Relaxed structures: amorphous SiO2/HfO2 with an oxide layer of 50% Eu and 50% Ta

Each slab has the added oxide between SiO2 below and HfO2 above. Learned potentials melted, quenched and relaxed it. DFT then relaxed only its middle, for up to 12 steps.

A slab (Eu4Hf24O112Si24Ta4), relaxed in r2SCAN:
168
Lattice="10.5 0 0 0 10.5 0 0 0 30" pbc="T T F"
O 3.78 10.468 5.418
O 1.109 0.936 5.497
O 9.047 0.356 5.708
O 6.567 9.819 5.677
O 8.426 7.992 5.835
Si 2.573 0.771 6.178
Si 8.095 9.594 6.209
Si 10.237 1.318 6.332
O 10.096 2.97 6.342
O 6.473 6.124 6.334
Si 5.128 10.182 6.343
O 3.135 2.263 6.516
O 8.878 5.301 6.581
Si 7.968 6.648 6.691
O 5.051 3.951 6.862
O 5.435 1.147 7.024
O 4.681 8.892 7.228
Si 4.541 2.48 7.313
Si 9.962 4.317 7.305
Si 5.628 5.337 7.485
O 0.673 5.413 7.584
O 2.347 10.496 7.614
O 8.275 9.634 7.822
O 10.433 0.871 7.887
O 2.32 7.533 8.003
O 4.578 6.407 8.092
Si 3.906 7.888 8.241
O 7.896 7.128 8.26
Si 0.96 6.769 8.478
O 10.276 7.886 8.466
Si 1.273 0.52 8.718
O 6.603 4.826 8.683
O 9.624 3.639 8.751
Si 8.754 8.41 8.774
O 4.354 2.448 8.919
O 1.768 1.92 9.366
O 4.413 8.643 9.539
Si 3.105 2.657 9.925
O 1.179 6.333 10.006
O 1.497 9.876 10.046
O 2.676 4.19 10.229
Si 9.246 3.985 10.294
Si 6.586 5.266 10.304
O 8.454 8.743 10.303
O 8.234 5.24 10.541
O 5.798 6.702 10.652
O 8.592 2.641 10.87
Si 1.494 5.052 10.927
Si 4.982 8.1 10.932
O 0.128 4.21 11.113
O 3.584 1.986 11.295
O 5.934 4.299 11.407
Si 2.108 9.207 11.499
O 6.083 9.067 11.593
O 3.519 8.293 11.684
Si 7.715 9.262 11.662
O 7.918 0.353 11.76
Si 8.509 1.761 12.202
O 1.109 8.194 12.327
O 1.914 5.624 12.368
O 2.355 10.483 12.486
Si 3.039 1.42 12.681
O 9.967 1.542 12.912
O 8.276 8.534 12.958
O 1.956 2.456 13.326
O 7.588 2.471 13.342
Si 1.399 6.88 13.277
Eu 6.147 4.192 13.548
O 4.406 1.347 13.556
Si 0.486 2.236 13.991
O 7.72 5.632 14.166
O 0.129 6.459 14.179
O 2.713 7.071 14.268
O 10.171 3.52 14.582
Si 5.301 1.098 14.863
Eu 7.518 8.117 14.872
O 6.409 10.429 14.902
O 0.633 1.195 15.215
Hf 9.327 5.32 15.184
O 5.933 2.561 15.327
O 5.361 7.549 15.278
O 4.61 4.772 15.442
Eu 8.25 1.94 15.521
Ta 3.787 6.441 15.664
O 4.353 0.893 16.172
O 8.686 6.87 16.399
O 1.141 8.622 16.436
O 9.044 0.157 16.52
O 8.408 3.983 16.575
O 2.159 5.744 16.727
Hf 0.589 10.427 16.737
O 2.712 3.086 16.814
Eu 5.113 9.336 16.785
Hf 4.596 2.908 17.042
O 3.712 7.637 17.21
O 7.253 9.09 17.403
O 7.303 1.751 17.659
O 2.211 0.47 17.807
Hf 1.77 7.426 17.887
Ta 2.044 4.207 18.216
O 0.147 4.311 18.202
Hf 8.327 7.334 18.339
O 4.255 4.588 18.366
Ta 8.253 0.146 18.452
Hf 8.491 3.602 18.511
O 10.155 9.972 18.537
O 4.433 1.736 18.726
O 10.394 7.342 18.666
O 9.474 1.87 18.864
O 4.684 9.387 18.976
O 8.648 5.527 19.195
O 6.466 6.952 19.177
Ta 3.121 0.071 19.393
O 1.912 5.817 19.433
O 2.104 8.77 19.418
O 6.691 3.726 19.549
O 1.918 2.879 19.568
O 8.132 8.884 19.687
O 6.848 0.452 19.878
Hf 5.265 5.371 20.023
Hf 10.486 5.624 20.147
Hf 5.633 2.057 20.332
Hf 6.031 8.718 20.275
Hf 0.211 9.112 20.31
Hf 0.335 1.957 20.409
O 1.643 0.346 20.573
O 9.83 3.749 20.77
O 4.688 7.212 20.837
O 9.673 0.284 20.901
O 4.365 0.474 20.906
O 4.513 3.743 20.898
O 9.897 7.335 20.966
O 0.452 2.035 22.47
O 5.705 2.036 22.475
O 0.456 5.532 22.468
O 5.705 5.537 22.476
O 0.454 9.033 22.47
O 5.708 9.033 22.474
O 3.18 2.038 22.672
O 8.426 2.037 22.663
O 3.178 5.539 22.67
O 8.428 5.539 22.663
O 3.177 9.04 22.672
O 8.43 9.037 22.664
Hf 9.542 3.787 22.949
Hf 4.294 0.288 22.963
Hf 9.543 0.288 22.951
Hf 4.294 3.79 22.96
Hf 4.292 7.29 22.962
Hf 9.544 7.287 22.95
Hf 1.706 2.037 24.056
Hf 6.96 2.035 24.057
Hf 1.706 5.535 24.056
Hf 6.961 5.537 24.057
Hf 1.704 9.036 24.057
Hf 6.962 9.034 24.057
O 0.413 0.287 24.425
O 5.668 0.286 24.432
O 0.413 3.788 24.424
O 5.666 3.79 24.433
O 0.412 7.287 24.425
O 5.666 7.292 24.432
O 2.853 0.288 24.487
O 8.109 0.286 24.479
O 2.854 3.788 24.484
O 8.107 3.788 24.476
O 2.852 7.288 24.485
O 8.109 7.286 24.48

A slab (Eu4Hf24O112Si24Ta4), relaxed in r2SCAN:
168
Lattice="10.5 0 0 0 10.5 0 0 0 29" pbc="T T F"
O 0.8 4.905 5.069
O 2.121 7.28 5.053
O 0.813 2.128 5.414
O 10.127 7.461 5.424
O 3.674 9.359 5.358
O 4.831 1.484 5.462
O 3.021 3.514 5.529
Si 0.868 6.426 5.636
O 6.137 9.443 5.693
Si 1.425 3.586 5.817
O 0.05 10.174 5.827
Si 4.831 10.38 5.936
Si 3.241 7.932 6.024
Si 4.372 2.923 6.218
O 5.405 4.219 6.202
O 4.287 6.705 6.209
O 6.742 6.724 6.445
Si 9.913 8.779 6.377
Si 0.687 0.964 6.564
O 8.355 8.876 6.607
Si 6.857 8.357 6.689
Si 5.452 5.758 6.816
O 2.126 0.716 7.307
O 1.055 6.288 7.255
O 1.073 3.748 7.392
O 2.691 8.242 7.542
O 4.603 10.493 7.529
O 10.264 1.556 7.788
O 4.023 2.496 7.761
O 0.096 8.623 7.84
Si 1.317 7.613 8.145
Si 3.498 0.993 8.159
O 6.269 8.581 8.175
O 5.309 5.519 8.422
Si 0.381 2.865 8.547
O 9.68 3.774 9.157
O 6.74 0.283 9.521
O 3.424 0.734 9.727
O 1.371 7.307 9.679
Si 6.377 9.202 9.653
O 1.351 2.454 9.778
Si 4.883 5.437 9.991
O 3.242 5.456 9.996
O 7.68 2.55 10.277
O 4.904 9.124 10.351
Si 8.851 3.633 10.555
O 7.583 8.544 10.57
Si 7.565 1.021 10.701
O 5.351 4.063 10.777
Si 3.706 10.101 10.843
O 8.949 0.194 10.961
O 5.28 6.579 11.134
Si 1.307 8.082 11.08
O 2.311 9.326 11.101
Si 0.965 2.874 11.3
O 8.441 4.947 11.311
O 10.259 8.393 11.329
O 1.107 4.513 11.389
Si 2.452 5.381 11.408
Si 8.829 9.148 11.477
O 9.874 2.771 11.567
O 1.971 6.863 11.979
O 6.738 0.812 12.095
O 4.136 0.32 12.212
O 1.867 2.126 12.386
Si 4.968 4.028 12.367
O 3.442 4.605 12.431
Si 5.358 6.731 12.792
Si 5.386 1 12.96
O 5.101 2.603 13.094
O 8.53 9.062 13.063
O 5.822 5.155 13.246
Eu 9.445 4.974 13.35
O 6.303 7.892 13.324
O 3.961 6.999 13.559
O 8.015 3.103 13.982
O 1.412 8.764 13.989
O 0.802 5.95 14.12
O 0.07 0.773 14.152
Ta 1.596 2.058 14.305
O 0.026 3.296 14.296
Ta 2.159 7.141 14.279
O 5.655 0.193 14.351
Ta 7.178 9.314 14.402
O 2.585 3.593 14.865
O 8.237 0.29 15.033
Ta 9.164 1.995 14.98
O 2.684 0.731 15.074
O 8.444 5.769 15.18
Eu 6.74 4.226 15.606
O 7.562 8.294 15.859
Eu 0.761 9.868 15.854
O 5.114 2.665 16.169
O 4.788 5.427 16.215
O 2.418 7.239 16.17
O 0.548 1.893 16.307
O 4.771 8.834 16.282
O 8.16 2.541 16.528
Hf 3.573 3.846 16.472
Eu 4.417 0.495 16.578
Hf 8.615 6.822 16.841
O 10.393 7.888 16.781
Hf 4.41 7.213 17.165
O 7.17 5.504 17.485
O 2.546 5.189 17.726
O 2.269 10.456 17.698
O 6.434 0.126 17.824
O 9.875 0.138 17.845
O 10.027 5.57 17.848
Hf 1.208 6.806 17.943
O 3.007 2.642 18.066
Hf 0.891 1.583 18.286
Hf 7.746 1.619 18.277
O 3.046 7.711 18.58
O 5.697 7.474 18.714
O 9.465 2.554 18.789
O 6.592 3.078 18.846
O 8.224 8.26 18.754
Hf 6.416 4.978 19.25
O 0.793 8.235 19.347
Hf 6.386 9.251 19.29
Hf 2.612 9.434 19.431
Hf 9.685 9.41 19.386
Hf 2.722 4.174 19.456
Hf 9.935 4.353 19.463
O 1.087 3.055 19.676
O 4.505 10.14 19.742
O 8.013 0.193 19.915
O 1.027 0.259 19.947
O 4.498 5.162 19.86
O 1.149 5.545 19.882
O 8.202 5.366 19.99
O 2.807 4.219 21.544
O 6.304 4.22 21.546
O 9.806 4.215 21.549
O 2.806 9.467 21.56
O 6.305 9.468 21.561
O 9.805 9.464 21.559
O 2.807 1.493 21.748
O 2.806 6.745 21.745
O 9.809 6.743 21.746
O 6.309 1.493 21.75
O 9.807 1.488 21.753
O 6.311 6.745 21.75
Hf 1.058 0.378 22.044
Hf 4.557 0.38 22.044
Hf 8.056 0.378 22.046
Hf 1.057 5.63 22.03
Hf 4.557 5.633 22.03
Hf 8.059 5.631 22.034
Hf 2.808 2.969 23.13
Hf 6.308 2.968 23.131
Hf 9.808 2.964 23.132
Hf 2.808 8.212 23.14
Hf 6.309 8.214 23.141
Hf 9.809 8.211 23.14
O 1.06 4.259 23.501
O 4.554 4.261 23.501
O 8.053 4.257 23.503
O 1.058 9.506 23.516
O 4.556 9.506 23.516
O 8.053 9.505 23.517
O 1.058 1.821 23.562
O 4.558 1.822 23.561
O 8.058 1.819 23.566
O 1.057 7.065 23.561
O 4.557 7.066 23.56
O 8.063 7.064 23.564

A slab (Eu4Hf24O112Si24Ta4), relaxed in r2SCAN:
168
Lattice="10.5 0 0 0 10.5 0 0 0 30" pbc="T T F"
O 8.537 1.519 5.486
O 7.627 9.33 5.523
O 7.318 6.586 5.588
O 9.685 7.836 5.718
O 0.241 3.421 5.829
O 8.149 4.062 5.761
O 1.026 5.926 5.993
Si 9.214 2.897 6.146
O 5.529 4.662 6.133
Si 7.677 0.293 6.217
Si 8.112 7.9 6.153
Si 7.079 5.138 6.323
O 2.837 4.144 6.38
Si 1.261 4.443 6.63
Si 0.442 7.311 6.571
O 6.146 0.677 6.651
O 1.574 8.473 6.837
Si 4.309 4.074 7.059
O 4.557 2.524 7.371
O 8.451 0.153 7.635
O 9.367 2.627 7.743
O 7.882 7.853 7.774
O 7.405 5.312 7.915
Si 5.653 1.527 7.97
O 10.353 6.924 8.022
O 3.285 7.091 8.135
O 0.984 4.418 8.25
Si 2.449 8.462 8.221
Si 8.473 1.536 8.503
O 4.376 4.827 8.493
O 7.002 2.208 8.573
O 3.362 9.729 8.569
Si 7.291 6.694 8.763
O 5.745 7.101 8.911
Si 4.351 6.326 9.069
O 5.184 0.71 9.295
Si 0.126 7.511 9.544
O 1.495 8.35 9.514
Si 0.339 4.545 9.72
Si 3.788 0.084 9.83
O 9.034 0.931 9.909
O 9.271 4.095 9.91
O 2.779 1.356 9.951
O 9.636 8.673 10.146
O 8.001 6.368 10.197
O 0.387 6.087 10.305
O 1.249 3.522 10.587
O 3.985 6.752 10.622
Si 9.3 10.121 10.846
Si 8.303 4.922 10.946
Si 2.49 2.562 10.963
O 3.747 9.554 11.059
O 3.768 3.421 11.42
O 6.869 4.279 11.373
Si 4.18 8.06 11.665
O 8.026 9.818 11.782
O 10.44 0.153 11.879
O 5.737 8.356 11.982
O 1.921 1.74 12.31
O 9.264 5.011 12.263
Ta 5.429 3.779 12.659
Si 0.507 1.159 12.988
O 3.317 7.743 12.983
O 4.775 2.077 13.215
Ta 7.023 9.141 13.241
O 10.23 2.625 13.301
Si 10.283 4.318 13.314
O 1.33 4.774 13.419
O 4.255 4.821 13.647
Eu 2.716 3.052 13.945
O 5.94 0.017 13.954
O 6.579 3.403 14.131
O 6.83 7.4 14.071
O 0.858 0.505 14.408
Eu 2.971 6.514 14.668
O 8.347 9.49 14.667
O 9.59 4.656 14.755
Ta 5.899 1.693 14.959
O 0.411 6.982 15.407
O 7.794 1.585 15.587
O 4.166 2.478 15.612
Si 6.732 7.151 15.668
Si 9.702 5.968 15.817
O 5.197 6.613 15.912
O 1.696 2.967 16.01
O 8.146 6.418 15.984
Eu 0.892 9.292 16.002
Eu 9.786 2.779 16.248
O 2.993 8.293 16.158
Hf 7.941 10.222 16.524
O 5.669 0.693 16.569
O 6.55 8.545 16.584
Si 3.128 3.022 16.791
O 9.818 0.641 17.095
O 3.655 4.508 17.07
O 9.985 4.99 17.101
O 9.603 8.596 17.207
Hf 4.538 8.048 17.365
O 3.35 2.116 18.109
O 7.135 0.05 18.385
O 8.922 2.847 18.437
O 6.466 6.08 18.399
O 1.432 9.477 18.36
Hf 5.161 0.999 18.635
O 5.972 2.949 18.575
Hf 4.976 4.802 18.632
O 3.911 6.646 18.584
O 4.248 9.66 18.57
O 1.113 6.471 18.654
O 0.861 2.919 18.781
Ta 10.485 8.132 18.854
Hf 10.131 1.188 19.098
Hf 10.244 4.745 19.102
O 9.195 6.771 19.343
O 9.494 9.643 19.631
Hf 7.49 2.923 20.025
O 3.488 4.479 19.985
Hf 2.428 2.709 20.101
Hf 7.415 6.303 20.104
Hf 2.659 9.756 20.113
O 3.652 1.08 20.242
Hf 2.523 6.42 20.153
Hf 7.631 9.998 20.218
O 8.668 4.566 20.305
O 1.098 1.034 20.525
O 6.24 1.096 20.504
O 8.74 1.343 20.472
O 6.726 8.191 20.499
O 1.054 4.721 20.64
O 6.161 4.652 20.559
O 3.507 8.102 20.617
O 1.001 8.16 20.611
O 2.203 2.885 22.246
O 7.45 2.889 22.225
O 2.201 6.389 22.249
O 7.448 6.394 22.228
O 2.202 9.891 22.247
O 7.448 9.9 22.224
O 4.921 2.892 22.429
O 10.175 2.886 22.433
O 4.919 6.393 22.425
O 10.176 6.39 22.436
O 4.919 9.893 22.427
O 10.175 9.889 22.431
Hf 0.793 1.138 22.728
Hf 6.038 1.143 22.708
Hf 0.79 4.638 22.73
Hf 6.037 4.643 22.709
Hf 0.791 8.141 22.73
Hf 6.036 8.144 22.706
Hf 3.457 2.889 23.828
Hf 8.698 2.888 23.814
Hf 3.457 6.39 23.828
Hf 8.698 6.391 23.815
Hf 3.457 9.89 23.829
Hf 8.698 9.891 23.812
O 2.162 1.142 24.205
O 4.606 1.139 24.245
O 7.406 1.147 24.184
O 9.848 1.137 24.247
O 2.16 4.64 24.205
O 4.604 4.642 24.243
O 7.405 4.645 24.182
O 9.844 4.638 24.246
O 2.162 8.142 24.205
O 4.606 8.14 24.244
O 7.406 8.15 24.178
O 9.846 8.141 24.248

A slab (Eu4Hf24O112Si24Ta4), relaxed in r2SCAN:
168
Lattice="10.5 0 0 0 10.5 0 0 0 29" pbc="T T F"
O 0.289 7.352 5.054
O 8.168 8.371 5.053
O 7.539 0.433 5.213
O 5.524 9.154 5.184
O 8.546 5.795 5.262
O 2.95 8.216 5.259
O 7.878 3.098 5.588
Si 9.219 7.242 5.587
Si 7.068 9.426 5.654
O 3.415 0.221 5.915
Si 4.06 9.236 5.914
O 9.895 1.526 5.981
O 10.325 4.081 5.959
Si 1.636 7.568 5.981
Si 8.265 1.59 6.09
O 1.94 2.366 6.108
Si 8.732 4.411 6.081
Si 0.412 2.685 6.524
O 2.099 6.208 6.753
Si 2.875 1.327 6.959
O 9.375 7.399 7.205
O 1.203 8.597 7.17
O 7.112 9.356 7.286
O 4.313 8.902 7.465
O 4.19 2.051 7.604
O 8.316 4.594 7.625
O 7.849 1.303 7.668
O 9.588 9.929 7.918
Si 10.303 8.498 7.968
O 1.874 0.763 8.149
O 0.317 2.795 8.153
O 5.764 4.244 8.154
O 3.12 4.274 8.179
Si 2.657 5.803 8.228
Si 8.041 10.284 8.254
Si 4.426 3.384 8.507
O 3.954 6.67 8.684
Si 7.223 4.546 8.786
Si 4.265 8.257 8.934
Si 0.995 1.738 9.16
O 1.387 5.867 9.216
O 7.284 6.032 9.458
O 0.127 8.152 9.508
O 3.043 8.978 9.749
O 5.589 8.454 9.814
O 7.651 10.035 9.784
O 4.497 2.85 10.025
O 7.581 3.517 10.005
O 10.435 1.018 10.154
O 1.964 2.513 10.205
Si 0.622 6.805 10.27
O 9.704 6.192 10.738
Si 8.104 6.408 10.786
Si 6.702 9.151 10.8
Si 3.335 2.276 11.004
Si 2.815 9.646 11.202
O 3.53 0.636 11.271
O 7.642 7.856 11.338
O 1.645 6.978 11.498
Si 7.479 3.623 11.626
O 1.237 9.79 11.558
Si 0.166 0.517 11.693
O 7.752 5.262 11.934
O 6.115 10.018 11.98
O 6.019 3.25 12.218
O 3.492 8.631 12.292
O 9.249 0.189 12.442
O 8.568 2.73 12.432
O 4.039 5.935 12.362
O 3.536 2.919 12.45
Si 2.924 7.096 12.505
O 0.874 1.561 12.707
Eu 5.019 0.996 13.322
Si 8.648 1.389 13.437
Ta 4.773 4.329 13.455
O 10.451 5.492 13.694
O 2.296 7.135 14.005
O 7.179 1.254 14.12
Eu 8.323 6.151 14.095
O 6.295 5.118 14.202
O 2.927 0.876 14.325
Ta 1.224 1.541 14.64
O 3.299 4.787 14.583
O 9.63 1.695 14.698
O 5.083 2.848 14.726
Ta 1.425 5.197 14.763
O 7.438 8.043 14.94
O 1.259 3.329 15.265
Eu 7.077 3.108 15.662
Eu 2.874 8.182 15.942
O 1.065 0.246 16.032
O 8.366 5.051 15.996
O 4.875 9.686 15.978
O 4.793 6.987 16.178
Ta 6.193 8.285 16.246
O 1.319 6.261 16.262
O 6.666 1.702 17.616
O 6.358 4.415 17.664
O 6.775 7.061 17.739
O 6.771 9.585 17.679
O 3.088 1.637 17.827
O 3.045 4.528 17.844
O 2.918 9.658 17.751
Hf 4.659 0.339 17.936
O 9.941 1.672 17.924
O 10.183 4.424 17.879
Hf 8.428 5.537 17.939
O 9.926 9.671 17.875
O 9.981 6.901 17.964
O 2.992 7.054 17.97
Hf 1.157 0.373 18.054
Hf 4.723 5.621 18.108
Hf 8.346 0.382 18.273
Hf 1.272 5.644 18.257
Hf 3.047 3.021 19.318
Hf 6.486 3.018 19.294
O 4.828 9.381 19.341
Hf 10.082 3.05 19.367
O 8.241 4.093 19.393
Hf 6.64 8.239 19.436
Hf 9.994 8.275 19.387
Hf 2.985 8.377 19.427
O 4.787 4.136 19.591
O 1.247 9.419 19.563
O 4.882 1.564 19.685
O 1.349 4.137 19.677
O 8.258 9.447 19.73
O 1.296 1.633 19.758
O 8.207 1.618 19.84
O 4.907 6.844 19.751
O 8.233 6.867 19.828
O 1.28 6.912 19.857
O 3.048 2.757 21.466
O 6.544 2.754 21.465
O 10.047 2.752 21.465
O 3.04 8.006 21.461
O 6.547 8.003 21.463
O 10.049 8.003 21.463
O 3.047 0.231 21.657
O 6.546 0.227 21.655
O 10.047 0.227 21.654
O 3.046 5.479 21.656
O 6.547 5.477 21.657
O 10.047 5.474 21.652
Hf 1.297 1.347 21.948
Hf 4.797 1.348 21.949
Hf 8.297 1.345 21.947
Hf 1.296 6.597 21.945
Hf 4.796 6.595 21.944
Hf 8.298 6.594 21.945
Hf 3.046 4.012 23.049
Hf 6.546 4.01 23.048
Hf 10.047 4.01 23.047
Hf 3.045 9.26 23.045
Hf 6.546 9.26 23.045
Hf 10.047 9.259 23.046
O 1.297 2.719 23.42
O 4.797 2.72 23.422
O 8.296 2.718 23.417
O 1.296 7.968 23.419
O 4.792 7.97 23.412
O 8.298 7.968 23.415
O 1.294 5.161 23.474
O 4.796 5.162 23.474
O 8.298 5.161 23.475
O 1.295 10.411 23.475
O 4.797 10.41 23.474
O 8.296 10.409 23.474

A slab (Eu4Hf24O112Si24Ta4), relaxed in r2SCAN:
168
Lattice="10.5 0 0 0 10.5 0 0 0 30" pbc="T T F"
O 8.62 4.161 5.408
O 5.714 4.137 5.6
O 0.747 5.16 5.566
O 2.702 7.331 5.693
O 5.277 7.773 5.88
O 3.892 2.138 6.028
O 7.341 6.293 6.017
Si 7.195 4.681 6.078
Si 10.064 4.243 6.228
O 3.81 9.864 6.205
O 3.202 4.806 6.316
Si 2.022 5.938 6.283
Si 3.845 8.242 6.448
Si 4.367 3.67 6.451
O 0.061 2.708 6.577
Si 6.628 7.547 6.734
O 7.486 8.92 6.666
O 9.301 0.423 6.846
Si 3.911 0.792 6.986
Si 8.727 9.537 7.497
O 7.202 4.192 7.616
O 9.757 8.275 7.579
Si 9.943 1.676 7.701
O 9.688 4.899 7.679
O 1.394 6.51 7.665
O 2.667 0.768 7.997
O 5.21 1.019 7.982
O 4.679 3.568 8.04
O 3.847 7.892 8.052
O 6.277 7.185 8.3
Si 0.535 7.675 8.386
Si 8.517 4.153 8.536
O 1.433 8.998 8.63
O 8.979 2.593 8.652
O 0.371 0.977 8.832
O 8.257 10.079 8.948
Si 1.675 0.043 9.034
Si 5.148 2.332 8.969
Si 4.896 7.31 9.158
O 6.574 2.606 9.765
O 8.175 5.072 9.773
O 10.423 7.174 9.812
O 4.51 5.976 10.075
O 4.106 2.109 10.165
O 4.849 8.361 10.351
O 2.205 0.129 10.523
Si 8.024 10.165 10.54
O 6.439 10.169 10.818
O 8.348 1.129 11.221
Si 9.756 7.556 11.23
O 8.96 8.994 11.221
Si 7.205 2.306 11.264
Si 7.865 5.136 11.33
Si 5.359 9.228 11.609
Si 4.327 2.487 11.725
Si 4.75 5.57 11.672
O 8.039 3.605 11.844
O 6.401 5.586 11.835
O 8.776 6.379 11.794
O 4.148 4.078 11.88
Si 2.644 0.226 12.084
O 5.865 2.108 12.19
O 4.042 9.905 12.244
O 0.429 7.573 12.332
O 3.139 1.749 12.508
O 6.222 8.472 12.7
O 1.384 10.319 12.94
O 4.314 6.309 13.059
Si 0.696 6.943 13.793
O 1.936 5.955 14.016
O 9.874 6.034 14.207
Eu 6.361 6.983 14.171
Eu 10.24 10.222 14.293
O 8.744 1.522 14.837
O 0.857 8.214 14.771
O 8.524 8.727 14.858
Ta 3.504 5.413 15.088
O 5.32 5.232 15.281
O 4.531 8.014 15.296
O 1.389 1.177 15.39
O 2.87 3.676 15.644
O 0.039 3.779 15.617
Si 9.772 5.252 15.602
O 8.257 4.611 15.81
Ta 8.642 2.674 16.203
Ta 1.453 2.615 16.399
O 6.821 7.441 16.578
O 2.974 6.236 16.685
Eu 1.738 8.427 16.737
Hf 8.374 8.812 16.748
O 10.33 6.139 16.804
O 10.282 9.755 16.811
Ta 5.129 8.715 16.867
O 6.644 9.966 16.851
O 3.526 9.844 17.029
O 10.105 2.035 17.293
O 7.422 2.032 17.425
O 1.932 1.837 18.162
Eu 6.804 5.882 18.229
O 4.754 7.355 18.268
O 8.809 7.462 18.386
Hf 10.415 0.425 18.632
O 4.963 1.774 18.642
O 1.518 4.541 18.588
O 4.904 4.631 18.636
O 8.702 4.593 18.617
O 1.513 7.148 18.633
O 8.536 10.099 18.688
Hf 6.681 0.63 18.773
Hf 3.236 5.839 18.807
O 1.59 9.811 18.759
Hf 10.3 5.929 18.865
O 5.136 9.783 18.869
Hf 3.392 0.488 18.953
O 10.255 2.079 19.917
O 7.014 2.075 20.121
Hf 1.55 3.2 20.118
Hf 5.051 3.26 20.091
O 6.81 7.322 20.052
Hf 8.553 3.376 20.205
Hf 5.079 8.32 20.244
Hf 8.536 8.527 20.162
Hf 1.528 8.4 20.251
O 3.201 2.022 20.368
O 3.328 7.225 20.355
O 10.253 7.284 20.436
O 10.313 9.828 20.549
O 6.794 4.513 20.6
O 3.252 4.551 20.561
O 10.352 4.574 20.625
O 3.302 9.781 20.637
O 6.856 9.827 20.64
O 1.562 3.403 22.261
O 5.06 3.408 22.259
O 8.569 3.403 22.261
O 1.565 8.652 22.269
O 5.064 8.657 22.266
O 8.573 8.652 22.27
O 1.56 0.68 22.464
O 5.062 0.682 22.458
O 8.565 0.678 22.463
O 1.563 5.931 22.462
O 5.065 5.935 22.454
O 8.565 5.931 22.458
Hf 3.314 4.82 22.742
Hf 6.813 4.821 22.742
Hf 10.314 4.818 22.747
Hf 3.311 10.069 22.751
Hf 6.812 10.069 22.75
Hf 10.314 10.066 22.755
Hf 1.561 2.158 23.849
Hf 5.061 2.158 23.843
Hf 8.563 2.155 23.847
Hf 5.066 7.404 23.848
Hf 1.565 7.403 23.853
Hf 8.567 7.402 23.852
O 3.311 3.453 24.217
O 6.81 3.452 24.213
O 10.312 3.451 24.222
O 3.313 8.7 24.225
O 6.815 8.7 24.222
O 10.317 8.698 24.231
O 3.312 1.012 24.273
O 6.81 1.012 24.271
O 10.311 1.01 24.277
O 3.318 6.258 24.27
O 6.814 6.258 24.269
O 10.313 6.256 24.274
